Relaxed point defects in ZnFe3Co4 (I41/amd)

Each is one defect in a periodic cell, named by the atoms that it adds and removes. Nearby atoms may have rearranged, and its site needn't be the most stable one. Unless it was free, the lattice is the bulk crystal's, which may come from another functional.

Cu in place of one Fe atom (Co40CuFe29Zn10, net moment 144.3 μB), relaxed in r2SCAN:
80
Lattice="8.5106 2.8369 -5.6494 -2.8369 8.5106 -5.6494 -2.8369 8.5106 5.6494" pbc="T T T"
Zn 5.676 8.505 -8.475
Fe 2.85 11.35 -8.482
Co 4.258 7.046 -7.059
Co 7.095 7.046 -7.06
Co 1.428 9.985 -7.061
Co 4.261 9.987 -7.058
Co 1.427 12.714 -7.062
Co 4.262 12.712 -7.058
Fe 0.003 8.513 -5.667
Fe 5.676 8.509 -5.66
Fe 2.84 5.675 -5.627
Fe 5.678 5.674 -5.646
Zn -2.834 8.512 -5.646
Zn 2.836 8.51 -5.645
Fe 0.002 11.347 -5.647
Fe 2.833 11.35 -5.621
Zn 2.836 14.188 -5.646
Fe 2.84 17.017 -5.635
Co 4.308 4.256 -4.235
Co 7.038 4.275 -4.243
Co -1.358 7.076 -4.243
Co 1.372 7.095 -4.235
Co 4.309 7.094 -4.233
Co 7.043 7.096 -4.233
Co -1.358 9.949 -4.243
Co 1.37 9.931 -4.233
Co 4.309 9.93 -4.238
Co -1.363 12.772 -4.235
Co 1.369 12.768 -4.235
Co 4.309 12.769 -4.238
Co 1.37 15.6 -4.235
Co 1.365 18.423 -4.242
Cu -2.833 8.513 -2.871
Fe 2.843 2.838 -2.841
Fe 0.006 5.674 -2.805
Zn 2.84 5.675 -2.822
Fe 5.674 5.676 -2.805
Fe -0.007 8.512 -2.832
Fe 2.837 8.513 -2.841
Fe 5.676 8.513 -2.823
Zn 2.839 11.349 -2.822
Zn -2.832 11.357 -2.825
Fe 0.005 11.351 -2.804
Fe -2.834 14.186 -2.841
Fe 0.003 14.186 -2.821
Fe 2.84 14.186 -2.84
Fe 0.001 17.021 -2.804
Co 1.42 1.469 -1.413
Co 1.424 4.204 -1.412
Co -1.419 7.149 -1.409
Co 1.416 7.148 -1.413
Co 4.256 7.147 -1.412
Co -1.418 9.874 -1.408
Co 1.415 9.877 -1.412
Co 4.26 9.882 -1.413
Co -4.252 12.815 -1.411
Co -1.415 12.815 -1.409
Co 1.422 12.821 -1.41
Co 4.261 12.817 -1.412
Co -4.255 15.555 -1.412
Co -1.416 15.551 -1.41
Fe 0.003 2.844 0.015
Zn 0.007 5.673 0.004
Fe 2.84 5.675 -0.02
Fe -2.833 8.512 0.002
Fe 0.01 8.511 0.028
Fe 2.841 8.514 0.002
Fe 2.84 11.349 -0.017
Fe -2.833 11.353 -0.011
Zn 0.007 11.351 0.005
Fe -2.835 14.187 0.003
Co -1.466 7.093 1.411
Co 1.474 7.094 1.415
Co -1.466 9.931 1.411
Co 1.472 9.93 1.416
Co -4.2 12.765 1.416
Co -1.466 12.768 1.416
Fe -2.834 8.512 2.842
Zn 0.004 8.512 2.828
Fe -2.833 11.348 2.827

Cu in place of one Co atom (Co39CuFe30Zn10, net moment 145.6 μB), relaxed in r2SCAN:
80
Lattice="8.5106 2.8369 -5.6494 -2.8369 8.5106 -5.6494 -2.8369 8.5106 5.6494" pbc="T T T"
Zn 5.674 8.513 -8.477
Fe 2.837 11.35 -8.475
Fe 5.644 11.311 -8.45
Co 4.257 7.043 -7.06
Co 7.091 7.052 -7.067
Co 1.422 9.982 -7.062
Co 4.252 9.975 -7.053
Co 1.426 12.718 -7.064
Co 4.263 12.713 -7.062
Fe 0.039 8.48 -5.697
Fe 5.673 8.513 -5.664
Fe 0.024 11.373 -5.672
Fe 2.843 5.675 -5.627
Fe 5.675 5.679 -5.646
Zn 2.837 8.512 -5.64
Fe 2.839 11.346 -5.624
Zn 2.843 14.187 -5.649
Fe 2.837 17.023 -5.633
Co 4.315 4.258 -4.237
Co 7.06 4.258 -4.236
Co -1.367 7.114 -4.24
Co 1.371 7.091 -4.236
Co 4.311 7.094 -4.235
Co 7.049 7.091 -4.233
Cu -1.39 9.931 -4.236
Co 1.339 9.93 -4.235
Co 4.31 9.931 -4.235
Co -1.364 12.748 -4.232
Co 1.373 12.769 -4.236
Co 4.31 12.768 -4.236
Co 1.371 15.605 -4.236
Co 1.374 18.445 -4.239
Fe 2.839 2.838 -2.848
Fe 0.002 5.675 -2.809
Zn 2.843 5.675 -2.826
Fe 5.68 5.678 -2.805
Fe 0.022 8.487 -2.8
Fe 2.841 8.513 -2.844
Fe 5.676 8.513 -2.824
Zn 2.84 11.347 -2.826
Zn -2.842 11.358 -2.813
Fe 0.04 11.38 -2.774
Fe -2.834 14.185 -2.842
Fe 0.006 14.188 -2.827
Fe 2.84 14.191 -2.845
Fe 0.003 17.02 -2.807
Co 1.416 1.472 -1.392
Co 1.42 4.212 -1.416
Co -1.418 7.139 -1.407
Co 1.425 7.142 -1.408
Co 4.258 7.144 -1.412
Co -1.421 9.879 -1.43
Co 1.423 9.879 -1.409
Co 4.254 9.876 -1.414
Co -4.255 12.823 -1.409
Co -1.415 12.818 -1.414
Co 1.424 12.82 -1.408
Co 4.263 12.823 -1.409
Co -4.252 15.555 -1.408
Co -1.414 15.552 -1.415
Fe -0.027 2.877 -0.022
Zn 0.005 5.677 0.005
Fe 2.843 5.677 -0.016
Fe -2.833 8.512 0.008
Fe 0.003 8.511 0.025
Fe 2.84 8.511 0.002
Fe -2.835 11.35 -0.019
Zn 0.002 11.347 0.003
Fe 2.843 11.35 -0.017
Zn 5.668 11.341 -0.01
Fe -2.835 14.182 0.002
Co -1.467 7.092 1.416
Co 1.476 7.089 1.414
Co -1.467 9.931 1.413
Co 1.474 9.93 1.413
Co -4.199 12.772 1.412
Co -1.467 12.768 1.411
Fe -2.836 8.511 2.846
Zn 0.001 8.514 2.823
Fe -2.833 11.349 2.819

Cu in place of one Zn atom (Co40CuFe30Zn9, net moment 147.6 μB), relaxed in r2SCAN:
80
Lattice="8.5106 2.8369 -5.6494 -2.8369 8.5106 -5.6494 -2.8369 8.5106 5.6494" pbc="T T T"
Zn 5.677 8.512 -8.473
Fe 2.842 11.349 -8.475
Co 4.259 7.042 -7.061
Co 7.095 7.039 -7.061
Co 1.42 9.982 -7.062
Co 4.258 9.981 -7.061
Co 1.422 12.715 -7.063
Co 4.258 12.718 -7.062
Fe 0.01 8.513 -5.668
Fe 5.676 8.511 -5.668
Fe 2.84 5.675 -5.629
Fe 5.676 5.675 -5.648
Cu -2.834 8.512 -5.648
Zn 2.838 8.51 -5.648
Fe 0.003 11.35 -5.649
Fe 2.839 11.35 -5.629
Zn 2.838 14.188 -5.649
Fe 2.841 17.016 -5.628
Co 7.058 4.241 -4.255
Co -1.378 7.11 -4.255
Co -1.379 9.915 -4.255
Co 1.385 18.457 -4.256
Co 4.314 4.257 -4.234
Co 1.366 7.094 -4.234
Co 4.31 7.095 -4.234
Co 7.044 7.092 -4.234
Co 1.367 9.931 -4.235
Co 4.308 9.931 -4.235
Co -1.364 12.765 -4.234
Co 1.369 12.767 -4.236
Co 4.308 12.768 -4.235
Co 1.37 15.607 -4.234
Fe 2.842 2.837 -2.845
Fe 0.002 5.673 -2.802
Zn 2.84 5.675 -2.824
Fe 5.678 5.678 -2.802
Fe -2.834 8.512 -2.834
Fe 0.001 8.512 -2.825
Fe 2.838 8.513 -2.845
Fe 5.677 8.514 -2.822
Zn -2.834 11.349 -2.824
Zn 2.84 11.349 -2.824
Fe 0.003 11.35 -2.802
Fe -2.832 14.187 -2.845
Fe 0.003 14.186 -2.824
Fe 2.839 14.186 -2.845
Fe 0.004 17.022 -2.802
Co 1.405 1.458 -1.393
Co 1.421 4.202 -1.413
Co -1.415 7.144 -1.412
Co 1.421 7.146 -1.413
Co 4.259 7.149 -1.413
Co -1.415 9.881 -1.412
Co 1.423 9.879 -1.413
Co 4.275 9.894 -1.392
Co -4.252 12.822 -1.412
Co -1.416 12.82 -1.411
Co 1.424 12.819 -1.413
Co 4.274 12.804 -1.392
Co -4.268 15.568 -1.392
Co -1.418 15.553 -1.413
Fe 0.002 2.846 0.021
Zn 0.005 5.673 0.001
Fe 2.84 5.675 -0.018
Fe -2.834 8.512 0.001
Fe 0.004 8.512 0.02
Fe 2.84 8.512 0.001
Fe -2.833 11.35 -0.018
Fe 2.833 11.349 -0.019
Zn 0.005 11.351 0.002
Fe -2.833 14.186 0.002
Co -1.465 7.093 1.414
Co 1.474 7.095 1.413
Co -1.465 9.931 1.414
Co 1.476 9.93 1.414
Co -4.201 12.769 1.415
Co -1.467 12.767 1.415
Fe -2.834 8.512 2.836
Zn 0.003 8.512 2.826
Fe -2.833 11.347 2.827
